Relaxed structures from a DFT study of these cases:
- Sn in place of one Si atom in the top plane of the Si-terminated tetragonal MoSi2(112) surface
- Sn in place of one Si atom 0.5 Å below the Si-terminated tetragonal MoSi2(112) surface
- Sn in place of one Si atom 2.5 Å below the Si-terminated tetragonal MoSi2(112) surface
- Sn in place of one Si atom 4.4 Å below the Si-terminated tetragonal MoSi2(112) surface

They can include metastable forms, forms that only their symmetry keeps from distorting, and reference structures, such as a clean host or a free molecule. Many lattices were held, and may come from another functional. Learned potentials proposed many of the starting structures, and made any amorphous part.

A slab (20 Mo, 47 Si and 1 Sn atoms), relaxed in rev-vdW-DF2 with the first 20 atoms held:
68
Lattice="9.0932 0 0 -4.5466 9.0856 0 0 0 24" pbc="T T F"
Si 2.273 3.452 5.5
Si 6.82 3.452 5.5
Si -2.273 7.995 5.5
Si 2.273 7.995 5.5
Si 0 2.289 6.172
Si 4.546 2.289 6.172
Si 0 6.832 6.172
Si 4.546 6.832 6.172
Mo 2.273 1.168 6.82
Mo 6.82 1.168 6.82
Mo -2.273 5.711 6.82
Mo 2.273 5.711 6.82
Si 0 0.047 7.468
Si 4.546 0.047 7.468
Si 0 4.59 7.468
Si 4.546 4.59 7.468
Si 2.273 3.426 8.141
Si 6.82 3.426 8.141
Si -2.273 7.969 8.141
Si 2.273 7.969 8.141
Mo 0.001 2.293 8.788
Mo 4.547 2.292 8.788
Mo -0.001 6.836 8.784
Mo 4.548 6.836 8.784
Si 2.274 1.163 9.405
Si 6.82 1.162 9.405
Si -2.273 5.705 9.403
Si 2.274 5.703 9.405
Si 0 0.008 10.098
Si 4.549 0.008 10.098
Si 0.003 4.549 10.099
Si 4.545 4.549 10.099
Mo 2.273 3.422 10.748
Mo 6.819 3.421 10.736
Mo -2.272 7.968 10.74
Mo 2.272 7.964 10.734
Si 0.007 2.306 11.44
Si 4.54 2.305 11.439
Si 0.002 6.845 11.431
Si 4.549 6.846 11.432
Si 6.82 1.14 12.076
Si 2.273 1.154 12.081
Si -2.273 5.683 12.077
Si 2.276 5.672 12.072
Mo 4.554 0.008 12.705
Mo 9.083 0.009 12.702
Mo -0.002 4.56 12.705
Mo 4.55 4.558 12.706
Si 6.826 3.394 13.292
Si 2.282 7.939 13.296
Si -2.265 7.95 13.3
Si 2.267 3.412 13.421
Si 0.025 2.297 14.237
Si 4.516 2.294 14.22
Si -0.015 6.825 14.193
Si 4.538 6.829 14.187
Mo 2.271 1.078 14.602
Mo 6.818 1.117 14.632
Mo -2.272 5.65 14.634
Mo 2.277 5.69 14.623
Si 4.5 0.034 15.303
Si 9.045 0.027 15.297
Si 0.012 4.563 15.299
Si 4.517 4.568 15.297
Si 6.752 3.344 15.756
Si -2.466 7.872 15.758
Si 2.069 7.886 15.766
Sn 2.253 3.271 16.484

A slab (20 Mo, 47 Si and 1 Sn atoms), relaxed in rev-vdW-DF2 with the first 20 atoms held:
68
Lattice="9.0932 0 0 -4.5466 9.0856 0 0 0 24" pbc="T T F"
Si 2.273 3.452 5.5
Si 6.82 3.452 5.5
Si -2.273 7.995 5.5
Si 2.273 7.995 5.5
Si 0 2.289 6.172
Si 4.546 2.289 6.172
Si 0 6.832 6.172
Si 4.546 6.832 6.172
Mo 2.273 1.168 6.82
Mo 6.82 1.168 6.82
Mo -2.273 5.711 6.82
Mo 2.273 5.711 6.82
Si 0 0.047 7.468
Si 4.546 0.047 7.468
Si 0 4.59 7.468
Si 4.546 4.59 7.468
Si 2.273 3.426 8.141
Si 6.82 3.426 8.141
Si -2.273 7.969 8.141
Si 2.273 7.969 8.141
Mo 0.001 2.293 8.788
Mo 4.547 2.293 8.788
Mo -0.001 6.836 8.784
Mo 4.548 6.836 8.785
Si 2.274 1.164 9.405
Si 6.82 1.162 9.405
Si -2.274 5.705 9.403
Si 2.273 5.704 9.405
Si 0 0.008 10.097
Si 4.549 0.008 10.097
Si 0.003 4.549 10.099
Si 4.545 4.549 10.099
Mo 2.274 3.422 10.748
Mo 6.821 3.421 10.737
Mo -2.272 7.969 10.74
Mo 2.274 7.964 10.734
Si 0.006 2.306 11.44
Si 4.539 2.306 11.44
Si -0.001 6.846 11.432
Si 4.546 6.845 11.432
Si 6.821 1.14 12.076
Si 2.275 1.155 12.081
Si -2.272 5.683 12.077
Si 2.274 5.673 12.072
Mo 4.557 0.01 12.703
Mo 9.086 0.009 12.704
Mo -0.002 4.559 12.706
Mo 4.55 4.559 12.705
Si 6.818 3.395 13.291
Si 2.272 7.939 13.296
Si -2.277 7.951 13.299
Si 2.277 3.413 13.421
Si 0.031 2.294 14.229
Si 4.522 2.294 14.23
Si 0.007 6.829 14.191
Si 4.559 6.829 14.196
Mo 2.276 1.079 14.603
Mo 6.822 1.118 14.632
Mo -2.273 5.652 14.634
Mo 2.274 5.691 14.624
Si 0.031 0.023 15.3
Si 4.581 0.022 15.296
Si 0.029 4.567 15.298
Si 4.534 4.564 15.296
Si 6.857 3.348 15.755
Si -2.139 7.878 15.761
Si 2.398 7.892 15.772
Sn 2.298 3.273 16.485

A slab (20 Mo, 47 Si and 1 Sn atoms), relaxed in rev-vdW-DF2 with the first 20 atoms held:
68
Lattice="9.0932 0 0 -4.5466 9.0856 0 0 0 24" pbc="T T F"
Si 2.273 3.452 5.5
Si 6.82 3.452 5.5
Si -2.273 7.995 5.5
Si 2.273 7.995 5.5
Si 0 2.289 6.172
Si 4.546 2.289 6.172
Si 0 6.832 6.172
Si 4.546 6.832 6.172
Mo 2.273 1.168 6.82
Mo 6.82 1.168 6.82
Mo -2.273 5.711 6.82
Mo 2.273 5.711 6.82
Si 0 0.047 7.468
Si 4.546 0.047 7.468
Si 0 4.59 7.468
Si 4.546 4.59 7.468
Si 2.273 3.426 8.141
Si 6.82 3.426 8.141
Si -2.273 7.969 8.141
Si 2.273 7.969 8.141
Mo 0.001 2.296 8.792
Mo 4.547 2.295 8.791
Mo 0 6.833 8.796
Mo 4.547 6.835 8.791
Si 2.274 1.163 9.4
Si 6.82 1.163 9.399
Si -2.271 5.702 9.404
Si 2.272 5.702 9.403
Si 0.001 0.008 10.092
Si 4.547 0.006 10.093
Si 4.547 4.549 10.098
Si 0 4.551 10.121
Mo -2.273 7.965 10.739
Mo 2.273 7.965 10.739
Mo 2.271 3.426 10.751
Mo 6.821 3.425 10.75
Si 0 2.304 11.424
Si 4.546 2.306 11.422
Si 0.002 6.837 11.434
Si 4.549 6.845 11.424
Si 2.275 1.144 12.069
Si 6.819 1.145 12.069
Si -2.285 5.686 12.082
Si 2.284 5.686 12.081
Mo -0.002 0.023 12.703
Mo 4.546 0.018 12.698
Mo 4.547 4.551 12.723
Mo 0 4.556 12.765
Si 2.229 3.417 13.328
Si 6.86 3.417 13.327
Si -2.261 7.944 13.303
Si 2.273 7.945 13.301
Si 4.543 2.265 14.116
Si -0.002 2.244 14.16
Si -0.014 6.816 14.194
Si 4.535 6.871 14.166
Mo 2.289 1.094 14.625
Mo 6.797 1.095 14.626
Mo -2.325 5.685 14.627
Mo 2.328 5.686 14.627
Si 9.043 0.035 15.311
Si 4.543 4.648 15.329
Si -0.045 9.067 15.287
Si 2.549 3.279 15.766
Si 6.528 3.281 15.765
Sn -0.002 4.524 15.833
Si -2.5 7.882 15.787
Si 2.105 7.875 15.784

A slab (20 Mo, 47 Si and 1 Sn atoms), relaxed in rev-vdW-DF2 with the first 20 atoms held:
68
Lattice="9.0932 0 0 -4.5466 9.0856 0 0 0 24" pbc="T T F"
Si 2.273 3.452 5.5
Si 6.82 3.452 5.5
Si -2.273 7.995 5.5
Si 2.273 7.995 5.5
Si 0 2.289 6.172
Si 4.546 2.289 6.172
Si 0 6.832 6.172
Si 4.546 6.832 6.172
Mo 2.273 1.168 6.82
Mo 6.82 1.168 6.82
Mo -2.273 5.711 6.82
Mo 2.273 5.711 6.82
Si 0 0.047 7.468
Si 4.546 0.047 7.468
Si 0 4.59 7.468
Si 4.546 4.59 7.468
Si 2.273 3.426 8.141
Si 6.82 3.426 8.141
Si -2.273 7.969 8.141
Si 2.273 7.969 8.141
Mo 0 2.296 8.788
Mo 4.547 2.292 8.794
Mo 0 6.833 8.793
Mo 4.547 6.833 8.79
Si 2.274 1.16 9.404
Si 6.819 1.16 9.403
Si -2.272 5.702 9.403
Si 2.272 5.701 9.403
Si 0.001 0.003 10.095
Si 4.547 0.004 10.101
Si 4.547 4.546 10.1
Si 0 4.559 10.137
Mo 2.271 3.416 10.748
Mo 6.821 3.416 10.746
Mo -2.278 7.965 10.739
Mo 2.278 7.964 10.738
Si -0.001 2.297 11.408
Si 4.546 2.301 11.442
Si 0 6.846 11.436
Si 4.548 6.832 11.425
Si 2.279 1.136 12.079
Si 6.813 1.138 12.076
Si -2.261 5.686 12.074
Si 2.258 5.686 12.077
Mo 0 0.019 12.702
Mo 4.545 0.008 12.717
Mo -0.001 4.556 12.725
Mo 4.546 4.562 12.698
Si 2.347 3.414 13.293
Si 6.747 3.416 13.29
Si -2.26 7.937 13.306
Si 2.268 7.938 13.3
Si -0.004 2.23 14.046
Si -0.005 6.762 14.153
Si 4.539 6.818 14.202
Si 4.544 2.295 14.347
Mo 2.255 1.1 14.635
Mo 6.833 1.106 14.622
Mo -2.314 5.666 14.627
Mo 2.313 5.667 14.631
Si 9.061 0.014 15.294
Si 4.544 4.544 15.331
Si -0.025 9.065 15.3
Si 1.769 3.359 15.621
Si 7.296 3.361 15.626
Si -2.438 7.882 15.769
Si 2.23 7.893 15.76
Sn -0.008 5.28 16.659

A slab (20 Mo, 47 Si and 1 Sn atoms), relaxed in rev-vdW-DF2 with the first 20 atoms held:
68
Lattice="9.0932 0 0 -4.5466 9.0856 0 0 0 24" pbc="T T F"
Si 2.273 3.452 5.5
Si 6.82 3.452 5.5
Si -2.273 7.995 5.5
Si 2.273 7.995 5.5
Si 0 2.289 6.172
Si 4.546 2.289 6.172
Si 0 6.832 6.172
Si 4.546 6.832 6.172
Mo 2.273 1.168 6.82
Mo 6.82 1.168 6.82
Mo -2.273 5.711 6.82
Mo 2.273 5.711 6.82
Si 0 0.047 7.468
Si 4.546 0.047 7.468
Si 0 4.59 7.468
Si 4.546 4.59 7.468
Si 2.273 3.426 8.141
Si 6.82 3.426 8.141
Si -2.273 7.969 8.141
Si 2.273 7.969 8.141
Mo -0.002 2.297 8.787
Mo 4.549 2.296 8.787
Mo 0.004 6.833 8.791
Mo 4.544 6.833 8.789
Si 2.273 1.163 9.4
Si 6.82 1.158 9.401
Si -2.273 5.702 9.397
Si 2.274 5.707 9.407
Si -0.001 0.011 10.097
Si 4.549 0.011 10.099
Si 0.004 4.553 10.1
Si 4.542 4.552 10.1
Mo 2.271 3.425 10.748
Mo 6.819 3.422 10.743
Mo -2.275 7.969 10.697
Mo 2.272 7.959 10.741
Si -0.003 2.309 11.436
Si 4.552 2.306 11.434
Si 0.002 6.851 11.444
Si 4.548 6.85 11.441
Si 2.273 1.179 12.071
Si 6.821 1.151 12.077
Si -2.276 5.603 12.057
Si 2.273 5.679 12.089
Mo 9.039 0.049 12.699
Mo 4.598 0.056 12.698
Mo 0 4.553 12.732
Mo 4.543 4.552 12.726
Si 2.272 3.4 13.336
Si 6.821 3.385 13.338
Si 2.272 7.94 13.312
Sn -2.261 7.901 13.415
Si -0.02 2.29 14.202
Si 4.538 2.284 14.21
Si 0.028 6.764 14.33
Si 4.482 6.782 14.279
Mo 6.822 1.091 14.66
Mo 2.268 1.173 14.696
Mo -2.283 5.559 14.731
Mo 2.276 5.636 14.661
Si 4.471 0.02 15.329
Si 9.052 0.045 15.313
Si 4.489 4.505 15.338
Si -0.04 4.503 15.355
Si 2.103 3.339 15.848
Si 6.613 3.267 15.84
Si 2.029 7.86 15.804
Si -2.709 7.779 16.076

A slab (20 Mo, 47 Si and 1 Sn atoms), relaxed in rev-vdW-DF2 with the first 20 atoms held:
68
Lattice="9.0932 0 0 -4.5466 9.0856 0 0 0 24" pbc="T T F"
Si 2.273 3.452 5.5
Si 6.82 3.452 5.5
Si -2.273 7.995 5.5
Si 2.273 7.995 5.5
Si 0 2.289 6.172
Si 4.546 2.289 6.172
Si 0 6.832 6.172
Si 4.546 6.832 6.172
Mo 2.273 1.168 6.82
Mo 6.82 1.168 6.82
Mo -2.273 5.711 6.82
Mo 2.273 5.711 6.82
Si 0 0.047 7.468
Si 4.546 0.047 7.468
Si 0 4.59 7.468
Si 4.546 4.59 7.468
Si 2.273 3.426 8.141
Si 6.82 3.426 8.141
Si -2.273 7.969 8.141
Si 2.273 7.969 8.141
Mo -0.002 2.296 8.787
Mo 4.549 2.296 8.787
Mo 0.004 6.833 8.789
Mo 4.544 6.833 8.79
Si 2.273 1.163 9.4
Si 6.82 1.158 9.401
Si -2.274 5.703 9.398
Si 2.274 5.707 9.407
Si -0.001 0.011 10.099
Si 4.549 0.011 10.097
Si 0.006 4.552 10.099
Si 4.544 4.553 10.1
Mo 2.275 3.425 10.748
Mo 6.821 3.421 10.742
Mo -2.272 7.969 10.697
Mo 2.274 7.959 10.742
Si -0.003 2.306 11.435
Si 4.552 2.308 11.434
Si -0.004 6.85 11.44
Si 4.544 6.852 11.445
Si 2.276 1.178 12.072
Si 6.821 1.151 12.078
Si -2.273 5.604 12.057
Si 2.274 5.679 12.089
Mo 4.602 0.048 12.697
Mo 9.042 0.054 12.698
Mo 0 4.551 12.728
Mo 4.544 4.553 12.728
Si 2.277 3.399 13.337
Si 6.828 3.385 13.34
Si 2.269 7.94 13.313
Sn -2.285 7.902 13.418
Si -0.009 2.284 14.214
Si 4.551 2.293 14.198
Si 0.063 6.778 14.287
Si 4.517 6.765 14.319
Mo 6.82 1.094 14.657
Mo 2.285 1.173 14.696
Mo -2.27 5.56 14.727
Mo 2.271 5.637 14.66
Si 0.077 0.024 15.331
Si 4.589 0.041 15.311
Si -0.01 4.499 15.344
Si 4.517 4.496 15.345
Si 6.714 3.277 15.847
Si 2.523 7.864 15.801
Si 2.176 3.344 15.851
Si -1.844 7.779 16.081

A slab (20 Mo, 47 Si and 1 Sn atoms), relaxed in rev-vdW-DF2 with the first 20 atoms held:
68
Lattice="9.0932 0 0 -4.5466 9.0856 0 0 0 24" pbc="T T F"
Si 2.273 3.452 5.5
Si 6.82 3.452 5.5
Si -2.273 7.995 5.5
Si 2.273 7.995 5.5
Si 0 2.289 6.172
Si 4.546 2.289 6.172
Si 0 6.832 6.172
Si 4.546 6.832 6.172
Mo 2.273 1.168 6.82
Mo 6.82 1.168 6.82
Mo -2.273 5.711 6.82
Mo 2.273 5.711 6.82
Si 0 0.047 7.468
Si 4.546 0.047 7.468
Si 0 4.59 7.468
Si 4.546 4.59 7.468
Si 2.273 3.426 8.141
Si 6.82 3.426 8.141
Si -2.273 7.969 8.141
Si 2.273 7.969 8.141
Mo -0.001 2.296 8.786
Mo 4.549 2.295 8.785
Mo 0.001 6.834 8.79
Mo 4.546 6.835 8.782
Si 2.275 1.159 9.404
Si 6.818 1.159 9.4
Si -2.269 5.704 9.401
Si 2.27 5.705 9.404
Si 0.003 0.017 10.094
Si 4.547 0.007 10.103
Si 4.543 4.547 10.096
Si 0.001 4.555 10.101
Mo 2.276 3.425 10.741
Mo 6.815 3.426 10.746
Mo -2.27 7.966 10.731
Mo 2.269 7.957 10.733
Si 0.002 2.311 11.431
Si 4.55 2.289 11.425
Si 4.566 6.849 11.38
Si -0.014 6.857 11.46
Si 2.27 1.157 12.077
Si 6.825 1.151 12.072
Si -2.272 5.635 12.073
Si 2.255 5.676 12.073
Mo 4.607 0.047 12.709
Mo 9.043 0.034 12.677
Mo 0.005 4.555 12.724
Mo 4.529 4.555 12.721
Si 2.272 3.404 13.333
Si 6.82 3.391 13.341
Si 2.27 7.948 13.289
Sn -2.262 7.927 13.629
Si 4.45 6.792 13.943
Si -0.026 2.295 14.169
Si 4.551 2.25 14.179
Si 0.023 6.753 14.319
Mo 6.848 1.086 14.648
Mo 2.258 1.248 14.671
Mo -2.33 5.489 14.704
Mo 2.312 5.659 14.679
Si 0.055 0.06 15.349
Si -0.056 4.527 15.345
Si 4.488 4.451 15.329
Si 4.416 0.058 15.393
Si 1.982 7.91 15.749
Si 6.647 3.225 15.848
Si 2.086 3.368 15.859
Si 4.701 6.776 16.297

A slab (20 Mo, 47 Si and 1 Sn atoms), relaxed in rev-vdW-DF2 with the first 20 atoms held:
68
Lattice="9.0932 0 0 -4.5466 9.0856 0 0 0 24" pbc="T T F"
Si 2.273 3.452 5.5
Si 6.82 3.452 5.5
Si -2.273 7.995 5.5
Si 2.273 7.995 5.5
Si 0 2.289 6.172
Si 4.546 2.289 6.172
Si 0 6.832 6.172
Si 4.546 6.832 6.172
Mo 2.273 1.168 6.82
Mo 6.82 1.168 6.82
Mo -2.273 5.711 6.82
Mo 2.273 5.711 6.82
Si 0 0.047 7.468
Si 4.546 0.047 7.468
Si 0 4.59 7.468
Si 4.546 4.59 7.468
Si 2.273 3.426 8.141
Si 6.82 3.426 8.141
Si -2.273 7.969 8.141
Si 2.273 7.969 8.141
Mo 0 2.302 8.741
Mo 4.547 2.287 8.791
Mo 0 6.837 8.797
Mo 4.547 6.831 8.788
Si 2.271 1.166 9.414
Si 6.822 1.166 9.414
Si -2.278 5.708 9.408
Si 2.278 5.708 9.408
Si 4.547 0.004 10.103
Si 0.001 4.588 10.092
Si 4.547 4.56 10.099
Si 4.547 9.023 10.068
Mo 2.323 3.454 10.741
Mo 6.768 3.454 10.741
Mo -2.272 7.965 10.758
Mo 2.271 7.964 10.758
Si 4.547 2.306 11.443
Sn 0 2.259 11.51
Si 4.547 6.827 11.454
Si 0.001 6.851 11.451
Si 2.349 1.099 12.129
Si 6.744 1.099 12.129
Si -2.279 5.684 12.099
Si 2.278 5.683 12.099
Mo 4.546 4.549 12.741
Mo -0.001 4.633 12.769
Mo 4.544 9.001 12.787
Mo -0.002 9.083 12.752
Si 2.266 3.403 13.333
Si 6.827 3.403 13.334
Si -2.281 7.92 13.341
Si 2.287 7.919 13.34
Si 4.537 2.292 14.236
Si -0.017 6.828 14.226
Si 4.532 6.803 14.227
Si -0.01 2.302 14.422
Mo 2.274 1.102 14.676
Mo 6.814 1.1 14.677
Mo -2.273 5.639 14.68
Mo 2.27 5.636 14.68
Si 4.521 4.544 15.338
Si 4.501 0.013 15.357
Si -0.022 4.563 15.373
Si 4.497 9.061 15.378
Si 2.216 3.323 15.834
Si 6.673 3.316 15.83
Si -2.452 7.857 15.823
Si 2.061 7.852 15.818
